Relaxed structures from a DFT study of the reaction MoBr4* → MoBr3* + Br* on Mo(110) precovered with 5.3 I per nm²

They can include metastable forms and reference structures, such as a clean host or a free molecule. Learned potentials proposed many of the starting structures, and made any amorphous part.

A slab (I6Mo64), relaxed in rev-vdW-DF2 with the first 32 atoms held:
70
Lattice="10.9074 0 0 -3.6358 10.2836 0 0 0 25" pbc="T T F"
Mo 0 0 6
Mo 2.727 0 6
Mo 5.454 0 6
Mo 8.181 0 6
Mo -0.909 2.571 6
Mo 1.818 2.571 6
Mo 4.545 2.571 6
Mo 7.272 2.571 6
Mo -1.818 5.142 6
Mo 0.909 5.142 6
Mo 3.636 5.142 6
Mo 6.363 5.142 6
Mo -2.727 7.713 6
Mo 0 7.713 6
Mo 2.727 7.713 6
Mo 5.454 7.713 6
Mo 0.909 1.285 8.226
Mo 3.636 1.285 8.226
Mo 6.363 1.285 8.226
Mo 9.089 1.285 8.226
Mo 0 3.856 8.226
Mo 2.727 3.856 8.226
Mo 5.454 3.856 8.226
Mo 8.181 3.856 8.226
Mo -0.909 6.427 8.226
Mo 1.818 6.427 8.226
Mo 4.545 6.427 8.226
Mo 7.272 6.427 8.226
Mo -1.818 8.998 8.226
Mo 0.909 8.998 8.226
Mo 3.636 8.998 8.226
Mo 6.363 8.998 8.226
Mo 10.898 0.008 10.414
Mo -1.808 5.135 10.414
Mo -0.007 7.712 10.45
Mo 5.461 7.714 10.449
Mo 8.18 0.017 10.468
Mo -0.909 2.571 10.465
Mo 1.827 2.558 10.462
Mo 4.545 2.571 10.483
Mo 7.263 2.584 10.462
Mo 0.909 5.125 10.467
Mo 3.625 5.148 10.464
Mo 6.352 5.147 10.48
Mo -2.727 7.713 10.473
Mo 2.727 7.713 10.479
Mo -0.899 10.279 10.48
Mo 1.829 10.277 10.464
Mo 0.886 1.314 12.645
Mo 3.692 1.257 12.606
Mo 9.155 1.262 12.581
Mo 8.203 3.827 12.645
Mo -0.065 3.88 12.581
Mo 5.397 3.886 12.606
Mo -0.883 6.404 12.644
Mo 1.765 6.441 12.565
Mo 7.332 6.371 12.562
Mo 3.688 8.985 12.565
Mo 6.337 9.022 12.644
Mo -1.878 9.054 12.562
Mo 6.37 1.314 12.733
Mo 2.72 3.829 12.733
Mo 4.555 6.426 12.746
Mo 0.899 8.999 12.746
I 6.252 7.423 14.949
I -0.798 8.003 14.949
I 2.347 1.857 14.988
I 6.743 3.286 14.989
I 2.851 5.663 14.982
I 2.604 9.764 14.982
